Relaxed structures: I41/a CaZnF4(101) on I-42d CuInS2(101)

1 cell of CaZnF4(101) on 1 of CuInS2(101), with [010] along [010]; the film is strained by +4.9% and +2.3% in the plane and −3.3% along its normal. The learned potential PET-MAD placed the film on the substrate, for up to three pairs of terminations. DFT then relaxed up to 6 Å on each side of the interface, with the rest of the substrate held and the rest of the film rigid, and the same atoms of each slab alone.

The interface (8 Ca, 10 Cu, 32 F, 10 In, 20 S and 8 Zn atoms), relaxed in r2SCAN+rVV10:
88
Lattice="5.4971 0 0 2.7485 6.1944 0 0 0 56" pbc="T T F"
S 1.465 2.058 6.987
Cu 5.491 0.662 7.624
Cu 5.807 3.42 8.275
S 6.739 5.568 8.454
In 2.645 1.441 9.035
S 4.224 3.237 9.819
In 2.75 5.154 10.403
S 1.394 0.859 11.142
Cu 5.51 2.629 11.625
S 6.712 4.486 12.237
Cu 2.748 0.145 12.853
S 4.123 1.927 13.325
In 2.748 3.852 14.084
S 4.282 5.705 14.7
In 5.497 1.364 15.316
S 6.871 3.289 16.075
Cu 5.497 5.071 16.547
S 3.963 0.73 17.163
Cu 2.748 2.584 17.779
S 4.123 4.367 18.252
In 5.497 0.097 19.01
S 1.534 1.95 19.626
In 5.497 3.803 20.242
S 6.871 5.728 21.001
Cu 2.748 1.316 21.474
S 3.963 3.17 22.089
Cu 2.748 5.023 22.705
S 1.374 0.611 23.178
In 5.497 2.536 23.937
S 7.031 4.389 24.552
In 2.748 0.048 25.168
S 4.129 1.967 25.93
Cu 2.752 3.746 26.407
S 3.958 5.618 27.003
Cu 5.473 1.256 27.653
S 1.396 3.007 28.128
In 5.591 5 28.761
S 4.22 0.729 29.511
In 2.611 2.593 30.266
S 4.165 4.454 30.662
F 6.978 4.187 31.487
Zn 8.036 5.983 31.513
F 1.507 1.613 31.769
F 4.295 1.256 32.452
Ca 5.426 3.255 32.941
F 3.528 5.707 33.24
Ca 2.602 0.87 33.979
F 6.404 4.992 34.004
F 3.463 3.123 34.141
F 6.374 2.204 34.635
Zn 2.71 4.796 34.893
F 4.137 0.733 35.739
F 4.175 5.897 35.667
Zn 5.562 1.889 36.379
F 1.986 4.261 36.634
F 4.74 3.525 36.978
F 1.617 1.528 37.449
Ca 5.715 5.68 37.357
F 4.288 1.156 38.373
Ca 2.94 3.199 38.464
F 3.915 5.354 38.842
F 6.669 4.617 39.186
Zn 5.748 0.703 39.578
F 1.631 1.984 40.048
F 4.276 3.019 40.342
Zn 5.657 4.3 40.812
F 4.735 0.385 41.203
F 4.74 5.843 41.547
Ca 2.967 1.804 41.926
F 7.114 3.846 42.018
F 4.288 3.474 42.942
Ca 2.94 5.517 43.034
F 1.166 1.478 43.411
F 3.921 0.74 43.755
Zn 5.769 3.048 44.159
F 7.192 4.278 44.588
F 4.286 5.379 44.933
Zn 2.808 0.604 45.321
F 4.69 2.677 45.747
F 1.93 2.103 46.083
Ca 3.025 4.211 46.54
F 6.934 6.095 46.534
F 4.163 6.151 47.562
Ca 5.553 1.789 47.695
F 6.977 3.743 48.101
F 4.486 3.728 48.245
Zn 5.821 5.317 48.256
F 4.075 0.561 48.999

The strained slab of I41/a CaZnF4(101) alone (8 Ca, 32 F and 8 Zn atoms), relaxed in r2SCAN+rVV10:
48
Lattice="5.4971 0 0 2.7485 6.1944 0 0 0 30.72" pbc="T T F"
F 7.344 4.453 6.571
F 1.419 1.28 7.329
Zn 2.85 5.895 7.301
F 4.427 1.263 7.442
Ca 5.847 3.221 7.86
F 4.504 5.054 7.993
Ca 2.898 0.807 9.023
F 7.237 5.125 9.022
F 3.989 2.914 9.457
F 1.235 2.348 9.809
Zn 3.116 4.417 10.23
F 4.383 5.838 10.62
F 4.236 0.744 10.961
Zn 5.658 1.966 11.399
F 2.01 4.277 11.792
F 4.764 3.54 12.136
Ca 5.739 5.695 12.515
F 1.641 1.544 12.607
F 4.312 1.172 13.531
Ca 2.964 3.214 13.622
F 3.939 5.37 14
F 6.693 4.632 14.344
Zn 5.772 0.718 14.736
F 1.655 1.999 15.207
F 4.3 3.034 15.5
Zn 5.681 4.316 15.97
F 4.759 0.4 16.361
F 4.764 5.858 16.706
Ca 2.991 1.819 17.084
F 7.138 3.862 17.176
F 4.312 3.49 18.1
Ca 2.964 5.532 18.192
F 1.19 1.493 18.57
F 3.945 0.756 18.913
Zn 5.793 3.064 19.318
F 7.216 4.293 19.746
F 4.31 5.394 20.091
Zn 2.832 0.62 20.479
F 4.714 2.692 20.905
F 1.954 2.119 21.241
Ca 3.049 4.226 21.698
F 6.958 6.11 21.692
F 4.187 6.167 22.72
Ca 5.577 1.804 22.853
F 7.001 3.758 23.259
F 4.51 3.743 23.403
Zn 5.845 5.332 23.414
F 4.099 0.576 24.157

The interface (8 Ca, 10 Cu, 32 F, 10 In, 20 S and 8 Zn atoms), relaxed in r2SCAN+rVV10:
88
Lattice="5.4971 0 0 2.7485 6.1944 0 0 0 56" pbc="T T F"
S 1.465 2.058 7.031
Cu 5.491 0.662 7.668
Cu 5.807 3.42 8.319
S 6.739 5.568 8.498
In 2.645 1.441 9.079
S 4.224 3.237 9.862
In 2.75 5.154 10.447
S 1.394 0.859 11.186
Cu 5.51 2.629 11.669
S 6.712 4.486 12.28
Cu 2.748 0.145 12.896
S 4.123 1.927 13.369
In 2.748 3.852 14.128
S 4.282 5.705 14.744
In 5.497 1.364 15.36
S 6.871 3.289 16.118
Cu 5.497 5.071 16.591
S 3.963 0.73 17.207
Cu 2.748 2.584 17.823
S 4.123 4.367 18.295
In 5.497 0.097 19.054
S 1.534 1.95 19.67
In 5.497 3.803 20.286
S 6.871 5.728 21.045
Cu 2.748 1.316 21.517
S 3.963 3.17 22.133
Cu 2.748 5.023 22.749
S 1.374 0.611 23.222
In 5.497 2.536 23.98
S 7.031 4.389 24.596
In 2.748 0.048 25.212
S 4.123 1.977 25.964
Cu 2.706 3.715 26.491
S 3.919 5.614 27.006
Cu 5.513 1.306 27.671
S 1.445 2.975 28.291
In 5.603 4.976 28.701
S 4.118 0.759 29.437
In 2.637 2.513 30.546
S 4.098 4.558 30.57
F 6.962 3.934 31.77
Ca 5.073 0.018 31.932
F 1.488 1.301 32.089
F 4.093 2.068 32.283
Zn 5.038 3.883 32.56
F 6.186 5.849 33.423
F 3.568 5.054 33.463
Zn 2.063 0.91 34.026
F 5.675 3.362 34.307
F 2.808 2.529 34.769
F 0.436 0.707 35.082
Ca 7.439 4.675 35.059
F 3.243 0.185 35.976
Ca 4.673 2.313 36.126
F 3.684 4.439 36.531
F 6.426 3.701 36.875
Zn 4.599 5.982 37.267
F 5.968 1.068 37.737
F 3.322 2.104 38.031
Zn 1.942 3.385 38.5
F 5.612 5.664 38.892
F 2.858 4.928 39.236
Ca 4.632 0.888 39.615
F 5.981 2.931 39.707
F 3.31 2.559 40.631
Ca 4.659 4.601 40.722
F 0.935 0.562 41.1
F 6.426 6.019 41.444
Zn 1.851 2.105 41.836
F 5.968 3.386 42.306
F 3.322 4.422 42.6
Zn 7.439 5.703 43.069
F 2.864 1.788 43.461
F 5.606 1.051 43.805
F 5.869 5.284 44.12
Ca 4.631 3.222 44.18
Ca 1.909 0.72 45.246
F 3.335 4.872 45.298
F 6.474 2.882 45.572
F 3.643 2.156 46.119
Zn 1.948 4.213 46.529
F 6.029 5.584 46.671
F 0.749 0.703 47.327
Zn 4.628 1.755 47.754
F 2.875 4.287 48.169
F 5.505 3.326 48.383
Ca 4.78 5.409 48.459
F 3.547 0.789 48.987

The strained slab of I41/a CaZnF4(101) alone (8 Ca, 32 F and 8 Zn atoms), relaxed in r2SCAN+rVV10:
48
Lattice="5.4971 0 0 2.7485 6.1944 0 0 0 30.72" pbc="T T F"
F 5.689 4.702 6.544
Ca 4.45 0.086 7.077
F 3.714 2.169 7.18
F 0.858 1.213 7.346
Zn 4.61 3.746 7.784
F 2.986 4.79 8.199
F 5.944 6.099 8.861
Zn 1.801 1.31 8.977
F 5.617 3.338 9.401
F 2.782 2.619 9.957
F 0.421 0.631 10.218
Ca 7.348 4.786 10.283
Ca 4.629 2.274 11.343
F 3.396 0.215 11.415
F 3.656 4.449 11.72
F 6.398 3.712 12.063
Zn 4.571 5.992 12.456
F 5.94 1.079 12.926
F 3.294 2.114 13.219
Zn 1.914 3.395 13.689
F 5.584 5.674 14.081
F 2.83 4.938 14.425
Ca 4.604 0.899 14.804
F 5.953 2.941 14.896
F 3.282 2.569 15.82
Ca 4.63 4.612 15.911
F 0.907 0.573 16.289
F 6.398 6.03 16.633
Zn 1.823 2.116 17.025
F 5.94 3.397 17.495
F 3.295 4.432 17.789
Zn 7.411 5.713 18.258
F 2.835 1.798 18.65
F 5.579 1.061 18.994
F 5.841 5.295 19.309
Ca 4.603 3.233 19.369
Ca 1.881 0.73 20.435
F 3.307 4.882 20.487
F 6.446 2.892 20.761
F 3.615 2.167 21.308
Zn 1.92 4.223 21.717
F 6.001 5.594 21.86
F 0.721 0.713 22.516
Zn 4.6 1.766 22.942
F 2.847 4.297 23.357
F 5.477 3.337 23.572
Ca 4.752 5.42 23.648
F 3.519 0.799 24.176

The interface (8 Ca, 10 Cu, 32 F, 10 In, 20 S and 8 Zn atoms), relaxed in r2SCAN+rVV10:
88
Lattice="5.4971 0 0 2.7485 6.1944 0 0 0 56" pbc="T T F"
S 6.85 5.666 6.806
S 4.359 3.288 8.007
In 3.139 1.217 8.091
In 2.766 5.019 8.671
S 1.265 0.827 9.589
Cu 5.394 2.672 9.946
S 6.734 4.461 10.591
Cu 2.767 0.115 11.193
S 4.109 1.922 11.702
In 2.748 3.852 12.45
S 4.282 5.705 13.066
In 5.497 1.364 13.682
S 6.871 3.289 14.441
Cu 5.497 5.071 14.914
S 3.963 0.73 15.529
Cu 2.748 2.584 16.145
S 4.123 4.367 16.618
In 5.497 0.097 17.377
S 1.534 1.95 17.992
In 5.497 3.803 18.608
S 6.871 5.728 19.367
Cu 2.748 1.316 19.84
S 3.963 3.17 20.456
Cu 2.748 5.023 21.071
S 1.374 0.611 21.544
In 5.497 2.536 22.303
S 7.031 4.389 22.919
In 2.748 0.048 23.535
S 4.123 1.972 24.293
Cu 2.748 3.755 24.766
S 3.963 5.609 25.382
Cu 5.528 1.284 25.964
S 1.366 3.077 26.475
In 5.471 4.981 27.263
S 4.272 0.649 27.784
In 2.758 2.492 28.452
S 4.068 4.46 29.28
Cu 0.102 0.144 29.486
S 1.357 1.796 30.312
Cu 5.548 3.558 30.551
F 4.263 0.201 31.362
Zn 2.774 1.278 32.045
F 6.042 4.028 32.444
F 3.418 3.036 32.65
Ca 2.43 5.119 33.072
F 1.165 0.884 33.227
F 3.783 0.65 33.915
Ca 5.206 2.756 34.128
F 4.189 4.814 34.58
F 6.958 4.103 34.875
Zn 2.268 0.274 35.159
F 0.879 1.508 35.736
F 3.717 2.471 35.934
Zn 2.372 3.739 36.536
F 5.944 6.097 36.828
F 3.19 5.361 37.172
Ca 4.964 1.322 37.55
F 6.313 3.364 37.642
F 3.642 2.992 38.567
Ca 4.991 5.035 38.658
F 1.267 0.996 39.036
F 4.01 0.259 39.38
Zn 2.183 2.539 39.772
F 6.3 3.82 40.242
F 3.655 4.855 40.535
Zn 7.771 6.136 41.005
F 3.196 2.221 41.397
F 5.939 1.484 41.741
Ca 4.964 3.64 42.12
F 6.313 5.682 42.211
F 3.642 5.31 43.136
Ca 2.242 1.158 43.227
F 6.764 3.314 43.605
F 4.01 2.576 43.949
Zn 7.658 4.884 44.353
F 6.236 6.114 44.781
F 0.896 1.02 45.127
Zn 5.122 2.44 45.515
F 3.24 4.513 45.94
F 6 3.939 46.277
F 3.745 1.736 46.728
Ca 4.906 6.047 46.734
F 1.019 1.793 47.755
Ca 2.377 3.625 47.889
F 6.451 5.579 48.294
Zn 4.858 0.959 48.449
F 3.445 5.564 48.439
F 3.855 2.397 49.192
